Relaxed structures from a DFT study of interstitial H at the perfect basal screw dislocation in AlN (P63mc)

They can include metastable forms and reference structures, such as a clean host or a free molecule. Learned potentials proposed many of the starting structures, and made any amorphous part.

The defect in the dipole's cell (Al288HN288, net moment 1 μB), relaxed in r2SCAN:
577
Lattice="16.2484 -14.9327 1.5532 16.1962 14.9327 -1.5536 0 0 12.4276" pbc="T T T"
N 22.722 7.19 -0.641
Al 10.132 7.757 -0.613
Al 22.719 5.295 -0.55
Al 20.93 7.777 -0.469
N 20.935 9.673 -0.45
Al 11.935 10.235 -0.468
N 20.931 4.699 -0.363
Al 11.944 5.276 -0.389
N 11.927 7.172 -0.446
N 17.329 7.178 -0.364
Al 15.535 7.763 -0.363
N 15.536 9.658 -0.369
Al 17.328 10.253 -0.358
N 15.542 4.685 -0.279
Al 17.333 5.282 -0.288
N 17.322 12.149 -0.291
Al 15.529 12.737 -0.275
N 11.929 2.188 -0.162
Al 20.923 2.798 -0.216
N 17.325 2.196 -0.113
Al 15.535 2.788 -0.128
N 15.565 -0.298 0.121
Al 17.351 0.298 0.096
N 20.977 -0.294 0.179
Al 11.96 0.286 0.162
Al 22.764 0.324 0.24
N 3.77 2.199 0.18
Al 29.04 2.799 0.198
N 17.357 -2.784 0.288
Al 15.563 -2.195 0.267
N 11.964 -2.798 0.363
Al 20.963 -2.194 0.374
N 10.201 -0.31 0.356
Al 10.178 -2.195 0.51
Al 7.441 2.784 0.513
N 10.163 -5.272 0.638
Al 22.757 -4.685 0.612
N 22.752 -2.785 0.577
N 25.354 2.571 0.647
N 7.439 4.681 0.574
Al 25.442 5.258 0.65
H 25.436 1.551 0.657
N 26.383 -5.273 0.905
Al 6.536 -4.672 0.943
Al 9.225 5.267 0.945
N 9.214 7.167 0.925
Al 23.643 7.764 0.894
N 6.522 -2.772 0.968
Al 26.398 -2.204 1.019
N 23.615 4.77 1.019
N 26.384 -0.3 1.112
Al 23.565 2.898 1.146
N 20.024 7.189 1.102
Al 12.838 7.759 1.114
N 12.841 9.651 1.093
Al 20.023 10.259 1.118
N 28.18 -2.804 1.174
Al 4.731 -2.198 1.175
N 9.177 2.184 1.234
N 12.85 4.683 1.191
Al 20.025 5.294 1.191
N 14.633 7.172 1.19
Al 18.229 7.771 1.181
N 18.23 9.666 1.187
Al 14.633 10.247 1.183
Al 6.48 0.322 1.306
N 18.234 4.695 1.274
Al 14.642 5.276 1.257
N 14.63 12.143 1.261
Al 18.224 12.74 1.27
N 4.718 -0.301 1.373
N 31.771 -0.298 1.422
Al 28.151 0.302 1.363
N 14.63 2.192 1.441
N 20.012 2.205 1.384
Al 12.842 2.788 1.376
Al 18.225 2.796 1.415
Al 1.113 0.3 1.454
N 14.634 -12.74 1.678
Al 18.237 -12.137 1.697
N 12.877 -0.304 1.731
N 18.263 -0.294 1.673
Al 14.656 0.292 1.656
Al 20.049 0.312 1.682
N 18.254 -10.239 1.841
N 14.663 -2.788 1.837
Al 18.26 -2.193 1.832
N 28.12 2.208 1.755
Al 4.68 2.803 1.775
N 12.865 -10.24 1.942
Al 14.658 -9.651 1.86
Al 20.046 -9.645 1.924
N 14.658 -7.755 1.921
Al 18.254 -7.164 1.93
N 18.26 -5.268 1.92
Al 14.661 -4.683 1.92
N 20.052 -2.783 1.927
Al 12.869 -2.201 1.888
Al 9.222 0.271 1.901
N 6.435 2.175 1.933
N 20.048 -7.752 2.011
Al 12.864 -7.163 1.995
N 12.869 -5.271 2.006
Al 20.055 -4.681 1.987
N 23.718 -0.28 1.952
N 9.238 -2.778 2.109
Al 23.674 -2.184 2.142
Al 26.405 2.935 2.123
Al 6.503 5.263 2.116
N 9.24 -7.761 2.194
Al 23.668 -7.178 2.224
N 23.676 -5.276 2.187
Al 9.248 -4.679 2.207
N 26.389 4.791 2.21
Al 25.468 -4.688 2.444
N 7.453 -5.262 2.473
N 25.456 -2.785 2.519
Al 7.455 -2.189 2.509
N 10.158 4.677 2.545
N 22.719 7.211 2.487
Al 10.132 7.754 2.493
Al 22.711 5.324 2.585
Al 20.924 7.784 2.642
Al 11.936 10.235 2.638
N 3.819 -2.779 2.728
N 7.502 -0.293 2.715
Al 25.44 0.268 2.728
Al 11.944 5.276 2.716
N 11.929 7.172 2.659
N 17.329 7.18 2.743
Al 15.534 7.765 2.743
N 15.535 9.659 2.736
N 20.932 9.678 2.657
Al 17.328 10.254 2.748
Al 29.087 -2.196 2.755
N 22.654 2.208 2.778
Al 10.154 2.792 2.775
N 15.542 4.686 2.826
N 20.924 4.718 2.754
Al 17.332 5.284 2.819
N 17.324 12.15 2.815
Al 15.531 12.737 2.832
N 29.084 -0.299 2.899
N 11.929 2.187 2.944
Al 20.896 2.82 2.91
N 2.021 -0.294 2.982
Al 3.804 0.308 2.974
Al 30.866 0.293 2.993
N 17.324 2.198 2.992
Al 15.534 2.788 2.977
N 17.336 -12.735 3.226
Al 15.549 -12.141 3.242
N 15.565 -0.297 3.227
Al 17.351 0.3 3.201
N 20.947 -0.297 3.289
Al 11.96 0.285 3.268
N 3.771 2.198 3.287
Al 29.073 2.798 3.309
N 15.561 -10.243 3.397
Al 17.353 -9.649 3.402
N 17.356 -2.783 3.393
Al 15.563 -2.194 3.373
Al 22.704 0.339 3.363
N 20.955 -10.233 3.477
Al 11.983 -9.613 3.528
N 17.353 -7.753 3.475
Al 15.559 -7.164 3.474
N 15.563 -5.269 3.475
Al 17.357 -4.679 3.464
N 11.965 -2.798 3.47
Al 20.957 -2.197 3.482
N 10.201 -0.31 3.462
N 11.965 -7.728 3.564
Al 20.958 -7.171 3.58
N 20.964 -5.272 3.557
Al 11.961 -4.691 3.569
Al 10.178 -2.195 3.616
N 25.401 2.196 3.555
Al 7.441 2.782 3.619
Al 10.156 -7.169 3.731
N 10.163 -5.268 3.746
Al 22.757 -4.679 3.714
N 22.747 -2.778 3.68
N 7.439 4.678 3.679
N 22.751 -7.77 3.751
Al 25.437 5.324 3.782
N 26.387 -5.28 4.01
Al 6.533 -4.668 4.049
N 9.213 7.161 4.03
Al 23.636 7.793 4.012
N 6.521 -2.768 4.074
Al 26.401 -2.209 4.116
N 23.655 4.713 4.117
Al 9.224 5.263 4.05
N 26.425 -0.325 4.243
Al 23.663 2.812 4.204
N 20.02 7.194 4.213
Al 12.839 7.757 4.219
N 12.843 9.649 4.198
Al 20.024 10.259 4.227
N 28.187 -2.806 4.28
Al 4.73 -2.198 4.282
N 9.178 2.183 4.341
N 12.85 4.681 4.296
Al 20.018 5.301 4.305
N 14.634 7.172 4.297
Al 18.226 7.773 4.289
N 18.229 9.667 4.294
Al 14.635 10.245 4.29
Al 6.48 0.322 4.413
N 18.23 4.696 4.382
Al 14.641 5.276 4.363
N 14.635 12.14 4.368
Al 18.226 12.74 4.377
N 4.718 -0.301 4.479
N 31.776 -0.298 4.529
Al 28.176 0.289 4.479
N 14.63 2.192 4.548
N 19.996 2.203 4.496
Al 12.842 2.787 4.482
Al 18.216 2.798 4.526
Al 1.117 0.299 4.561
N 14.653 -12.74 4.782
Al 18.238 -12.137 4.803
N 12.877 -0.303 4.838
N 18.251 -0.296 4.782
Al 14.656 0.292 4.763
Al 20.031 0.31 4.795
N 28.146 2.195 4.844
N 18.254 -10.239 4.947
N 14.664 -2.786 4.944
Al 18.255 -2.195 4.939
Al 4.68 2.802 4.882
N 12.88 -10.239 5.047
Al 14.67 -9.648 4.971
Al 20.046 -9.646 5.03
N 14.661 -7.752 5.031
Al 18.254 -7.165 5.037
N 18.257 -5.269 5.026
Al 14.663 -4.68 5.028
N 20.046 -2.788 5.032
Al 12.87 -2.199 4.994
N 23.72 -0.292 5.038
Al 9.223 0.27 5.008
N 6.435 2.175 5.041
N 20.048 -7.753 5.116
Al 12.868 -7.155 5.111
N 12.87 -5.266 5.119
Al 20.053 -4.685 5.093
Al 26.375 2.816 5.082
N 9.239 -2.774 5.216
Al 23.677 -2.194 5.242
Al 6.503 5.26 5.221
N 9.231 -7.722 5.317
Al 23.667 -7.182 5.328
N 23.675 -5.28 5.289
Al 9.249 -4.674 5.315
N 26.376 4.703 5.272
Al 25.468 -4.694 5.545
N 7.451 -5.243 5.585
N 25.456 -2.796 5.617
Al 7.455 -2.188 5.616
N 22.722 7.186 5.586
Al 10.135 7.745 5.596
N 10.157 4.677 5.653
Al 22.723 5.287 5.68
Al 20.929 7.777 5.75
Al 11.936 10.229 5.744
N 3.821 -2.779 5.836
N 7.501 -0.293 5.822
Al 25.447 0.281 5.794
Al 11.945 5.272 5.822
N 11.931 7.166 5.764
N 15.537 9.657 5.842
N 20.935 9.674 5.765
Al 29.091 -2.204 5.864
N 22.664 2.182 5.861
Al 10.153 2.791 5.882
N 15.54 4.685 5.934
N 20.929 4.709 5.856
Al 17.33 5.284 5.927
N 17.328 7.179 5.851
Al 15.534 7.763 5.85
Al 17.329 10.253 5.856
N 17.328 12.148 5.922
Al 15.536 12.736 5.938
N 29.099 -0.309 6.011
Al 20.907 2.809 6.007
N 2.024 -0.295 6.089
Al 3.805 0.309 6.081
Al 30.874 0.292 6.103
N 11.929 2.188 6.051
N 17.318 2.196 6.101
Al 15.53 2.788 6.085
N 17.341 -12.736 6.334
N 15.56 -0.298 6.336
Al 17.345 0.298 6.31
Al 15.556 -12.141 6.353
N 20.946 -0.305 6.391
Al 11.961 0.286 6.376
N 3.772 2.199 6.394
Al 29.063 2.792 6.412
N 15.566 -10.244 6.506
Al 17.356 -9.649 6.51
N 17.353 -2.785 6.501
Al 15.561 -2.195 6.482
Al 22.709 0.321 6.458
N 20.954 -10.233 6.583
Al 11.969 -9.641 6.628
N 17.354 -7.754 6.583
Al 15.561 -7.164 6.584
N 15.563 -5.27 6.583
Al 17.356 -4.681 6.572
N 11.965 -2.794 6.578
Al 20.954 -2.205 6.585
N 10.201 -0.308 6.57
N 25.398 2.182 6.59
N 11.954 -7.746 6.67
Al 20.957 -7.175 6.686
N 20.961 -5.277 6.662
Al 11.963 -4.684 6.68
Al 10.178 -2.193 6.725
Al 7.441 2.784 6.727
Al 10.159 -7.152 6.846
Al 22.754 -4.689 6.815
N 22.742 -2.79 6.777
N 7.439 4.681 6.788
N 22.75 -7.775 6.855
N 10.165 -5.258 6.857
Al 25.443 5.285 6.864
N 26.39 -5.294 7.11
N 9.216 7.164 7.139
Al 23.64 7.775 7.111
Al 6.532 -4.661 7.161
N 6.521 -2.765 7.184
Al 26.396 -2.217 7.205
N 23.658 4.69 7.217
Al 9.226 5.264 7.159
N 26.425 -0.333 7.31
Al 23.668 2.788 7.291
N 20.022 7.188 7.319
Al 12.841 7.75 7.323
N 12.847 9.638 7.301
Al 20.025 10.256 7.335
N 28.185 -2.811 7.387
Al 4.729 -2.196 7.39
N 9.177 2.185 7.449
N 12.85 4.682 7.405
Al 20.022 5.294 7.409
N 14.636 7.169 7.405
Al 18.228 7.771 7.397
N 18.23 9.666 7.402
Al 14.637 10.241 7.395
Al 6.48 0.323 7.52
N 18.232 4.694 7.488
Al 14.642 5.274 7.472
N 14.641 12.135 7.472
Al 18.225 12.739 7.486
N 4.717 -0.299 7.588
N 31.785 -0.3 7.635
Al 28.178 0.275 7.581
N 19.997 2.197 7.596
Al 12.841 2.788 7.591
Al 18.218 2.795 7.63
Al 1.121 0.3 7.669
N 14.63 2.193 7.657
N 14.652 -12.74 7.888
Al 18.24 -12.137 7.912
N 12.877 -0.303 7.947
N 18.251 -0.299 7.888
Al 14.656 0.293 7.872
Al 20.033 0.305 7.898
N 28.142 2.18 7.945
Al 18.255 -2.198 8.045
Al 4.68 2.803 7.99
N 18.255 -10.239 8.056
Al 14.665 -9.652 8.076
Al 20.047 -9.647 8.138
N 14.659 -7.756 8.136
Al 18.253 -7.166 8.145
N 18.256 -5.271 8.134
Al 14.661 -4.683 8.136
N 14.662 -2.788 8.053
N 20.044 -2.793 8.137
Al 12.87 -2.198 8.104
N 23.716 -0.316 8.128
Al 9.223 0.272 8.116
N 6.435 2.176 8.148
Al 26.372 2.808 8.146
N 12.874 -10.245 8.15
N 20.048 -7.754 8.224
Al 12.864 -7.165 8.217
N 12.869 -5.273 8.225
Al 20.052 -4.689 8.199
N 9.237 -2.774 8.325
Al 23.673 -2.216 8.337
Al 6.504 5.263 8.332
N 9.237 -7.75 8.412
Al 23.665 -7.191 8.432
N 23.668 -5.295 8.391
Al 9.248 -4.673 8.425
N 26.379 4.689 8.362
Al 25.462 -4.721 8.637
N 7.452 -5.256 8.688
N 25.446 -2.836 8.693
Al 7.455 -2.185 8.725
N 22.725 7.177 8.687
Al 10.133 7.754 8.708
Al 25.448 0.251 8.842
N 10.158 4.679 8.761
Al 22.728 5.277 8.778
N 3.82 -2.781 8.944
N 7.501 -0.29 8.93
Al 11.944 5.276 8.931
N 11.93 7.173 8.874
Al 20.932 7.772 8.855
N 20.937 9.67 8.871
Al 11.952 10.209 8.851
Al 29.1 -2.209 8.967
N 22.651 2.16 8.956
Al 10.153 2.793 8.99
N 15.542 4.684 9.041
N 20.931 4.702 8.96
Al 17.332 5.282 9.034
N 17.329 7.177 8.958
Al 15.534 7.762 8.958
N 15.535 9.656 8.952
Al 17.328 10.253 8.963
N 17.324 12.148 9.031
Al 15.531 12.735 9.046
N 29.115 -0.314 9.11
Al 20.904 2.803 9.107
N 2.023 -0.295 9.199
Al 3.804 0.309 9.19
Al 30.879 0.294 9.206
N 11.929 2.189 9.159
N 17.324 2.195 9.209
Al 15.534 2.787 9.193
N 17.341 -12.735 9.441
N 15.563 -0.298 9.444
Al 17.35 0.297 9.418
Al 15.553 -12.141 9.459
N 20.945 -0.315 9.494
Al 11.96 0.287 9.484
Al 22.709 0.301 9.546
N 3.771 2.199 9.502
Al 29.055 2.79 9.515
N 15.563 -10.244 9.613
Al 17.354 -9.649 9.618
N 17.355 -2.785 9.61
Al 15.562 -2.196 9.589
N 25.376 2.166 9.642
N 20.955 -10.232 9.692
Al 11.967 -9.649 9.732
N 17.353 -7.754 9.691
Al 15.558 -7.167 9.691
N 15.562 -5.272 9.69
Al 17.356 -4.682 9.68
N 11.964 -2.799 9.685
Al 20.953 -2.211 9.688
N 10.201 -0.309 9.677
N 11.954 -7.753 9.776
Al 20.955 -7.176 9.795
N 20.958 -5.279 9.771
Al 11.96 -4.692 9.786
Al 10.178 -2.193 9.832
Al 7.441 2.784 9.834
Al 22.753 -4.701 9.918
N 22.739 -2.808 9.874
N 7.44 4.681 9.896
N 22.752 -7.769 9.967
Al 10.156 -7.171 9.95
N 10.163 -5.27 9.962
Al 25.45 5.253 9.973
N 26.386 -5.275 10.225
N 9.215 7.168 10.247
Al 23.645 7.769 10.212
Al 6.534 -4.668 10.265
N 6.521 -2.769 10.29
Al 26.423 -2.311 10.252
N 26.484 -0.462 10.266
N 23.653 4.681 10.321
Al 9.225 5.267 10.266
Al 23.659 2.782 10.368
N 20.023 7.185 10.424
Al 12.841 7.752 10.438
N 12.845 9.641 10.421
Al 20.025 10.256 10.44
N 28.211 -2.844 10.488
Al 4.73 -2.197 10.497
N 12.85 4.684 10.512
Al 20.024 5.29 10.513
N 14.635 7.169 10.512
Al 18.228 7.77 10.502
N 18.23 9.665 10.508
Al 14.635 10.243 10.505
Al 6.48 0.323 10.628
N 9.177 2.185 10.556
N 18.234 4.691 10.595
Al 14.643 5.274 10.579
N 14.632 12.138 10.583
Al 18.224 12.739 10.592
N 4.718 -0.3 10.695
N 31.775 -0.299 10.748
Al 28.174 0.274 10.666
N 20.01 2.192 10.705
Al 12.842 2.789 10.698
Al 18.226 2.792 10.739
Al 1.114 0.299 10.779
N 14.63 2.193 10.763
N 14.65 -12.739 10.992
Al 18.237 -12.137 11.02
N 18.26 -0.298 10.997
Al 14.656 0.292 10.979
Al 20.046 0.3 11.007
N 28.151 2.174 11.048
N 12.877 -0.304 11.053
Al 4.68 2.803 11.097
N 18.254 -10.239 11.164
Al 14.66 -9.654 11.183
Al 20.046 -9.646 11.246
N 14.657 -7.758 11.244
N 18.259 -5.269 11.241
Al 14.66 -4.686 11.243
N 14.662 -2.79 11.159
Al 12.869 -2.2 11.209
Al 18.259 -2.196 11.154
N 23.697 -0.358 11.21
Al 9.222 0.272 11.222
N 12.87 -10.248 11.256
N 20.048 -7.753 11.333
Al 12.86 -7.173 11.324
Al 18.254 -7.165 11.252
N 12.867 -5.279 11.331
Al 20.055 -4.685 11.309
N 20.052 -2.786 11.251
N 6.435 2.176 11.255
Al 26.334 2.676 11.296
N 9.238 -2.777 11.43
Al 23.652 -2.242 11.438
Al 6.504 5.265 11.437
N 9.239 -7.769 11.518
Al 23.669 -7.176 11.544
N 23.678 -5.269 11.505
Al 9.249 -4.677 11.529
N 26.366 4.639 11.472
N 7.455 -5.261 11.792
Al 25.472 -4.686 11.764
N 25.468 -2.764 11.82
Al 7.455 -2.188 11.831
Al 25.511 -0.02 11.76
N 10.157 4.679 11.867
N 3.82 -2.781 12.049
N 7.501 -0.293 12.036
Al 29.086 -2.211 12.073
N 22.706 2.184 12.088
Al 10.153 2.793 12.096
N 29.074 -0.314 12.224
N 2.022 -0.296 12.305
Al 3.804 0.308 12.296
Al 30.856 0.291 12.315
N 17.335 -12.736 12.549
Al 15.544 -12.144 12.567
N 15.56 -10.246 12.721
Al 17.351 -9.65 12.724
N 20.955 -10.231 12.799
Al 11.946 -9.669 12.838
N 17.353 -7.754 12.797
Al 15.559 -7.166 12.796
N 15.563 -5.271 12.796
Al 17.357 -4.68 12.786
N 11.949 -7.764 12.884
Al 20.958 -7.172 12.902
N 20.965 -5.273 12.879
Al 11.959 -4.69 12.89
N 22.753 -7.766 13.072
Al 10.154 -7.173 13.053
